Relaxed crystal structures

YRuVO6 (Cccm), relaxed in r2SCAN:
{"group": "Cccm", "cell": {"a": 7.593, "b": 15.266, "c": 7.482}, "sites": [["Y", "8l", 0.1859, 0.1312, 0], ["Ru", "4a", 0, 0, 0.25], ["Ru", "4b", 0, 0.5, 0.25], ["V", "8h", 0, 0.2612, 0.25], ["O", "4c", 0, 0, 0], ["O", "4d", 0, 0.5, 0], ["O", "8g", 0.2465, 0, 0.25], ["O", "8h", 0, 0.1303, 0.25], ["O", "8h", 0, 0.3721, 0.25], ["O", "8k", 0.25, 0.25, 0.1932], ["O", "8l", 0.0245, 0.7516, 0]]}

YRuVO6 (P-1), relaxed in r2SCAN:
{"group": "P-1", "cell": {"a": 5.024, "b": 5.134, "c": 9.158, "alpha": 74.12, "beta": 75.54, "gamma": 89.7}, "sites": [["Y", "2i", 0.0745, 0.3289, 0.3358], ["Ru", "2i", 0.3052, 0.5351, 0.9339], ["V", "2i", 0.4261, 0.1699, 0.6621], ["O", "2i", 0.0202, 0.6215, 0.1012], ["O", "2i", 0.2186, 0.3689, 0.5599], ["O", "2i", 0.2249, 0.8734, 0.7659], ["O", "2i", 0.273, 0.9264, 0.4414], ["O", "2i", 0.3677, 0.2347, 0.1034], ["O", "2i", 0.4682, 0.6327, 0.2341]]}

YRuVO6 (P21/c), relaxed in r2SCAN:
{"group": "P2_1/n", "cell": {"a": 5.122, "b": 10.799, "c": 7.287, "beta": 90.06}, "sites": [["Y", "4e", 0.0419, 0.4509, 0.243], ["Ru", "4e", 0.5547, 0.3626, 0.4923], ["V", "4e", 0.568, 0.3589, 0.9788], ["O", "4e", 0.8783, 0.2711, 0.437], ["O", "4e", 0.8682, 0.2947, 0.0616], ["O", "4e", 0.7454, 0.5244, 0.456], ["O", "4e", 0.7297, 0.5236, 0.0397], ["O", "4e", 0.3237, 0.6201, 0.2504], ["O", "4e", 0.4423, 0.3559, 0.2493]]}

YRuVO6 (Pna21), relaxed in r2SCAN:
{"group": "Pna2_1", "cell": {"a": 10.91, "b": 5.11, "c": 7.224}, "sites": [["Y", "4a", 0.4533, 0.0446, 0.247], ["Ru", "4a", 0.3673, 0.5522, 0.4944], ["V", "4a", 0.3503, 0.5696, 0.9853], ["O", "4a", 0.2762, 0.8835, 0.4359], ["O", "4a", 0.2937, 0.8743, 0.0606], ["O", "4a", 0.5266, 0.7268, 0.4553], ["O", "4a", 0.5228, 0.7455, 0.0383], ["O", "4a", 0.6202, 0.3249, 0.2486], ["O", "4a", 0.3565, 0.4457, 0.2438]]}

YRuVO6 (P-1), relaxed in r2SCAN:
{"group": "P-1", "cell": {"a": 5.144, "b": 4.889, "c": 32.848, "alpha": 89.45, "beta": 84.24, "gamma": 90.73}, "sites": [["Y", "2i", 0.1971, 0.2836, 0.1986], ["Y", "2i", 0.639, 0.2654, 0.2852], ["Y", "2i", 0.5824, 0.759, 0.3713], ["Y", "2i", 0.0277, 0.7531, 0.4568], ["Ru", "2i", 0.7973, -0.0071, 0.0376], ["Ru", "2i", 0.2954, 0.501, 0.0387], ["Ru", "2i", 0.4142, 0.0069, 0.1138], ["Ru", "2i", 0.9055, 0.4836, 0.113], ["V", "2i", 0.6744, 0.7729, 0.2013], ["V", "2i", 0.1381, 0.7657, 0.2859], ["V", "2i", 0.0838, 0.2596, 0.3701], ["V", "2i", 0.5269, 0.253, 0.458], ["O", "2i", -0.039, 0.311, 0.0598], ["O", "2i", 0.4632, 0.1725, 0.0593], ["O", "2i", 0.6305, 0.6738, 0.0158], ["O", "2i", 0.1301, 0.8204, 0.0167], ["O", "2i", 0.5779, 0.3183, 0.1353], ["O", "2i", 0.0864, 0.1803, 0.1361], ["O", "2i", 0.2388, 0.678, 0.094], ["O", "2i", 0.7359, 0.8123, 0.0927], ["O", "2i", 0.9235, 0.6264, 0.1712], ["O", "2i", 0.4237, 0.8736, 0.174], ["O", "2i", 0.8167, 0.0423, 0.2249], ["O", "2i", 0.5232, 0.5113, 0.2302], ["O", "2i", 0.2994, 0.0223, 0.2572], ["O", "2i", 1.0079, 0.5201, 0.2566], ["O", "2i", 0.3688, 0.6147, 0.3132], ["O", "2i", 0.8688, 0.9111, 0.3125], ["O", "2i", 0.3531, 0.113, 0.3436], ["O", "2i", 0.8483, 0.4093, 0.3435], ["O", "2i", 0.2076, 0.5119, 0.3988], ["O", "2i", 0.9227, 1.0023, 0.3986], ["O", "2i", 0.6878, 0.5101, 0.4295], ["O", "2i", 0.4029, 0.9999, 0.4295], ["O", "2i", 0.7623, 0.1033, 0.4846], ["O", "2i", 0.2576, 0.3989, 0.4847]]}

YRuVO6 (Pc), relaxed in r2SCAN:
{"group": "Pc", "cell": {"a": 6.272, "b": 29.608, "c": 5.655, "beta": 123.11}, "sites": [["Y", "2a", 0.713, 0.1919, 0.003], ["Y", "2a", 0.2111, 0.2757, 0.5196], ["Y", "2a", 0.2083, 0.3666, 0.0123], ["Y", "2a", 0.7094, 0.4552, 0.5133], ["Ru", "2a", 0.2477, 0.0355, -0.001], ["Ru", "2a", 0.7505, 0.0366, -0.0039], ["Ru", "2a", 0.7459, 0.1072, 0.4861], ["Ru", "2a", 0.2476, 0.1087, 0.5038], ["V", "2a", 0.2117, 0.182, 0.0165], ["V", "2a", 0.7072, 0.2783, 0.5067], ["V", "2a", 0.7094, 0.3655, 0.0135], ["V", "2a", 0.2093, 0.4558, 0.5131], ["O", "2a", 0.0927, 0.0668, 0.1819], ["O", "2a", 0.5884, 0.0658, 0.1814], ["O", "2a", 0.9067, 0.006, 0.8121], ["O", "2a", 0.4072, 0.0065, 0.8123], ["O", "2a", 0.08, 0.0771, 0.6723], ["O", "2a", 0.597, 0.0792, 0.6854], ["O", "2a", 0.4131, 0.1437, 0.3115], ["O", "2a", 0.9109, 0.1378, 0.3211], ["O", "2a", 0.3833, 0.1461, 0.8182], ["O", "2a", 0.9129, 0.1581, 0.7935], ["O", "2a", 0.3126, 0.2241, 0.8873], ["O", "2a", 0.1325, 0.2162, 0.203], ["O", "2a", 0.804, 0.2447, 0.3367], ["O", "2a", 0.6253, 0.2485, 0.7036], ["O", "2a", 0.971, 0.3107, 0.6975], ["O", "2a", 0.434, 0.3081, 0.3055], ["O", "2a", 0.977, 0.3333, 0.204], ["O", "2a", 0.4358, 0.3352, 0.8127], ["O", "2a", 0.7892, 0.3981, 0.8248], ["O", "2a", 0.6335, 0.3968, 0.2102], ["O", "2a", 0.1326, 0.4246, 0.709], ["O", "2a", 0.2886, 0.4237, 0.3224], ["O", "2a", 0.9379, 0.4867, 0.3167], ["O", "2a", 0.4784, 0.4874, 0.705]]}

YRuVO6 (Pmna), relaxed in r2SCAN:
{"group": "Pmna", "cell": {"a": 6.744, "b": 20.575, "c": 6.332}, "sites": [["Y", "4h", 0, 0.2368, 0.6364], ["Y", "4h", 0, 0.4127, 0.366], ["Ru", "4h", 0, 0.0741, 0.252], ["Ru", "4g", 0.25, 0.9241, 0.25], ["V", "4h", 0, 0.2387, 0.1304], ["V", "4h", 0, 0.4125, 0.866], ["O", "8i", 0.247, 0.0752, 0.0599], ["O", "4h", 0, 0.1321, 0.7439], ["O", "4h", 0, 0.0177, 0.75], ["O", "4h", 0, 0.1717, 0.2926], ["O", "4h", 0, 0.3015, 0.3008], ["O", "8i", 0.189, 0.241, 0.9548], ["O", "4h", 0, 0.3482, 0.6995], ["O", "4h", 0, 0.4771, 0.6999], ["O", "8i", 0.1876, 0.4122, 0.046]]}

YRuVO6 (P-1), relaxed in r2SCAN:
{"group": "P-1", "cell": {"a": 5.805, "b": 5.132, "c": 8.168, "alpha": 96.85, "beta": 67.61, "gamma": 105.73}, "sites": [["Y", "2i", 0.2605, 0.5082, 0.2602], ["Ru", "2i", 0.2243, -0.0215, -0.0081], ["V", "2i", 0.7912, 0.9223, 0.3848], ["O", "2i", 0.0362, 0.2745, 0.0757], ["O", "2i", 0.5125, 0.2427, 0.0448], ["O", "2i", 0.0767, 0.8383, 0.2402], ["O", "2i", 0.6028, 0.8596, 0.2535], ["O", "2i", 0.8659, 0.2549, 0.4486], ["O", "2i", 0.6514, 0.7258, 0.5569]]}

YMgVO4F2 (P-1), no spin, relaxed in r2SCAN:
{"group": "P-1", "cell": {"a": 5.949, "b": 5.825, "c": 8.54, "alpha": 113.08, "beta": 70.96, "gamma": 115.99}, "sites": [["Y", "2i", 0.2911, 0.4385, 0.3407], ["Mg", "2i", 0.2554, -0.0166, -0.0249], ["V", "2i", 0.8091, 0.9198, 0.3381], ["F", "2i", 0.0718, 0.2597, 0.1082], ["F", "2i", 0.5443, 0.2465, 0.1073], ["O", "2i", 0.1019, 0.9332, 0.2222], ["O", "2i", 0.5915, 0.8183, 0.2141], ["O", "2i", 0.8608, 0.2467, 0.4649], ["O", "2i", 0.6714, 0.6936, 0.4535]]}

YRuVO6 (P-1), relaxed in r2SCAN:
{"group": "P-1", "cell": {"a": 5.301, "b": 5.034, "c": 8.851, "alpha": 106.24, "beta": 89.51, "gamma": 90.33}, "sites": [["Y", "2i", 0.7521, 0.4217, 0.345], ["Ru", "1a", 0, 0, 0], ["Ru", "1e", 0.5, 0.5, 0], ["V", "2i", 0.2557, 0.9262, 0.3505], ["O", "2i", 0.2279, 0.2837, 0.0185], ["O", "2i", 0.7258, 0.2708, 0.0952], ["O", "2i", 0.4678, 0.7151, 0.2308], ["O", "2i", 0.0497, 1.024, 0.2309], ["O", "2i", 0.4241, 0.2258, 0.4489], ["O", "2i", 0.0797, 0.7205, 0.4448]]}

YRuVO6 (P21/c), relaxed in r2SCAN:
{"group": "P2_1/n", "cell": {"a": 5.47, "b": 5.174, "c": 14.214, "beta": 91.54}, "sites": [["Y", "4e", 0.236, 0.7409, 0], ["Ru", "4e", 0.3457, 0.3356, 0.1732], ["V", "4e", 0.6807, 0.8454, 0.1654], ["O", "4e", 0.0963, 0.4128, 0.0855], ["O", "4e", 0.9054, 0.9118, 0.0907], ["O", "4e", 0.4384, 1.0371, 0.0942], ["O", "4e", 0.5693, 0.5475, 0.0944], ["O", "4e", 0.1425, 0.1687, 0.2617], ["O", "4e", 0.8525, 0.664, 0.2612]]}

YRuVO6 (C2), relaxed in r2SCAN:
{"group": "C2", "cell": {"a": 4.996, "b": 8.516, "c": 5.015, "beta": 92.26}, "sites": [["Y", "2a", 0, 0, 0], ["Ru", "2b", 0, 0.655, 0.5], ["V", "2b", 0, 0.3525, 0.5], ["O", "4c", 0.1368, 0.4896, 0.261], ["O", "4c", 0.171, 0.1756, 0.2939], ["O", "4c", 0.1877, 0.8214, 0.2952]]}

YRuVO6 (P-1), relaxed in r2SCAN+rVV10:
{"group": "P-1", "cell": {"a": 5.121, "b": 4.877, "c": 32.714, "alpha": 89.32, "beta": 84.07, "gamma": 90.77}, "sites": [["Y", "2i", 0.2032, 0.2915, 0.1978], ["Y", "2i", 0.6434, 0.2687, 0.2851], ["Y", "2i", 0.585, 0.761, 0.3712], ["Y", "2i", 0.0285, 0.7538, 0.4568], ["Ru", "2i", 0.795, -0.0074, 0.0376], ["Ru", "2i", 0.2931, 0.5004, 0.0387], ["Ru", "2i", 0.4075, 0.0046, 0.114], ["Ru", "2i", 0.8992, 0.4825, 0.1134], ["V", "2i", 0.6755, 0.7786, 0.2012], ["V", "2i", 0.1426, 0.7694, 0.2855], ["V", "2i", 0.0865, 0.2617, 0.3699], ["V", "2i", 0.5277, 0.2537, 0.458], ["O", "2i", -0.0446, 0.3122, 0.0597], ["O", "2i", 0.4584, 0.1709, 0.0593], ["O", "2i", 0.6306, 0.6722, 0.016], ["O", "2i", 0.1301, 0.8217, 0.0169], ["O", "2i", 0.5675, 0.3196, 0.1362], ["O", "2i", 0.0769, 0.176, 0.1362], ["O", "2i", 0.2342, 0.6752, 0.0943], ["O", "2i", 0.7316, 0.8128, 0.0931], ["O", "2i", 0.9235, 0.6277, 0.171], ["O", "2i", 0.4187, 0.8704, 0.1741], ["O", "2i", 0.8199, 0.0492, 0.2243], ["O", "2i", 0.5263, 0.5177, 0.2307], ["O", "2i", 0.3036, 0.0278, 0.2567], ["O", "2i", 0.0116, 0.5251, 0.2561], ["O", "2i", 0.3722, 0.6171, 0.3132], ["O", "2i", 0.8721, 0.9144, 0.3123], ["O", "2i", 0.3566, 0.1148, 0.3433], ["O", "2i", 0.8512, 0.4123, 0.3432], ["O", "2i", 0.2104, 0.5134, 0.3988], ["O", "2i", 0.924, 0.0038, 0.3986], ["O", "2i", 0.6902, 0.5112, 0.4293], ["O", "2i", 0.4036, 1.001, 0.4293], ["O", "2i", 0.7627, 0.1027, 0.4848], ["O", "2i", 0.2576, 0.4, 0.4848]]}

YRuVO6 (Pc), relaxed in r2SCAN+rVV10:
{"group": "Pc", "cell": {"a": 6.262, "b": 29.491, "c": 5.635, "beta": 123.14}, "sites": [["Y", "2a", 0.713, 0.1916, 0.003], ["Y", "2a", 0.2105, 0.2755, 0.5193], ["Y", "2a", 0.2078, 0.3664, 0.012], ["Y", "2a", 0.7089, 0.4552, 0.513], ["Ru", "2a", 0.2485, 0.0355, 0.0025], ["Ru", "2a", 0.7513, 0.0366, 0.0005], ["Ru", "2a", 0.7463, 0.1073, 0.4899], ["Ru", "2a", 0.2486, 0.1087, 0.5077], ["V", "2a", 0.2135, 0.1819, 0.0177], ["V", "2a", 0.7066, 0.2781, 0.5063], ["V", "2a", 0.7088, 0.3653, 0.0131], ["V", "2a", 0.2088, 0.4557, 0.5129], ["O", "2a", 0.0934, 0.067, 0.1852], ["O", "2a", 0.5883, 0.0659, 0.1842], ["O", "2a", 0.9079, 0.0058, 0.8171], ["O", "2a", 0.4087, 0.0063, 0.8171], ["O", "2a", 0.0797, 0.0767, 0.6742], ["O", "2a", 0.5974, 0.0791, 0.6893], ["O", "2a", 0.4152, 0.1439, 0.3189], ["O", "2a", 0.9119, 0.1378, 0.3242], ["O", "2a", 0.383, 0.1457, 0.8275], ["O", "2a", 0.9134, 0.1579, 0.7959], ["O", "2a", 0.3128, 0.2243, 0.8879], ["O", "2a", 0.1338, 0.2161, 0.2052], ["O", "2a", 0.8046, 0.2438, 0.3391], ["O", "2a", 0.6265, 0.2486, 0.7071], ["O", "2a", 0.9694, 0.311, 0.6947], ["O", "2a", 0.4317, 0.3074, 0.3019], ["O", "2a", 0.9758, 0.3327, 0.2019], ["O", "2a", 0.4336, 0.3353, 0.8093], ["O", "2a", 0.7895, 0.3983, 0.826], ["O", "2a", 0.6342, 0.3964, 0.2127], ["O", "2a", 0.1331, 0.4247, 0.7113], ["O", "2a", 0.2889, 0.4233, 0.3233], ["O", "2a", 0.936, 0.4864, 0.3139], ["O", "2a", 0.4776, 0.4877, 0.7038]]}

YRuVO6 (P2/c), relaxed in r2SCAN:
{"group": "P2/c", "cell": {"a": 4.872, "b": 33.479, "c": 5.005, "beta": 90.51}, "sites": [["Y", "2e", 0, 0.0424, 0.25], ["Y", "2e", 0, 0.7001, 0.25], ["Y", "2f", 0.5, 0.1278, 0.25], ["Y", "2f", 0.5, 0.7875, 0.25], ["Ru", "2e", 0, 0.3667, 0.25], ["Ru", "2e", 0, 0.523, 0.25], ["Ru", "2f", 0.5, 0.444, 0.25], ["Ru", "2f", 0.5, 0.6033, 0.25], ["V", "2e", 0, 0.2133, 0.25], ["V", "2e", 0, 0.8729, 0.25], ["V", "2f", 0.5, 0.2957, 0.25], ["V", "2f", 0.5, 0.9569, 0.25], ["O", "4g", 0.1476, 0.1004, 0.4958], ["O", "4g", 0.1496, 0.2403, 0.9979], ["O", "4g", 0.2297, 0.4808, 0.0847], ["O", "4g", 0.2309, 0.3594, 0.574], ["O", "4g", 0.246, 0.3233, 0.0947], ["O", "4g", 0.2442, 0.0153, 0.6051], ["O", "4g", 0.2557, 0.1549, 0.8953], ["O", "4g", 0.2555, 0.1855, 0.3958], ["O", "4g", 0.2681, 0.4022, 0.0827], ["O", "4g", 0.2704, 0.4398, 0.5847], ["O", "4g", 0.349, 0.2704, 0.5067], ["O", "4g", 0.3525, 0.0698, 0.0044]]}
